Relaxed structures from a DFT study of the gas-phase abstraction Ru(C6H6)(chd) + NH2 → Ru(cyclo[CH2CHCHCHCHCH])(C6H6) + NH3; chd: 1,3-cyclohexadiene

They can include metastable forms and fragments. Learned potentials proposed many of the starting structures.

The reactants' complex (12 C, 16 H, 1 N and 1 Ru atoms, doublet), relaxed in ωB97X-D3(BJ):
30
pbc="F F F"
Ru 0.154 0.472 -0.033
C 0.27 -0.974 1.509
H 1.219 -1.389 1.863
C -0.25 0.249 2.031
H 0.286 0.83 2.786
C -1.443 0.693 1.364
H -1.764 1.716 1.6
C -2.582 -0.279 1.09
H -3.271 0.181 0.363
H -3.171 -0.444 2.012
C -2.023 -1.6 0.542
H -2.303 -2.451 1.19
H -2.445 -1.818 -0.452
C -0.507 -1.511 0.423
H -0.052 -2.349 -0.122
C 1.227 0.156 -1.919
H 1.513 -0.799 -2.363
C -0.054 0.722 -2.215
H -0.741 0.206 -2.886
C -0.44 1.923 -1.584
H -1.436 2.335 -1.754
C 0.438 2.551 -0.648
H 0.105 3.441 -0.111
C 1.723 2.004 -0.385
H 2.384 2.486 0.337
C 2.127 0.813 -1.043
H 3.101 0.365 -0.836
N 2.926 -2.416 -0.558
H 2.817 -3.299 -0.043
H 2.194 -1.814 -0.159
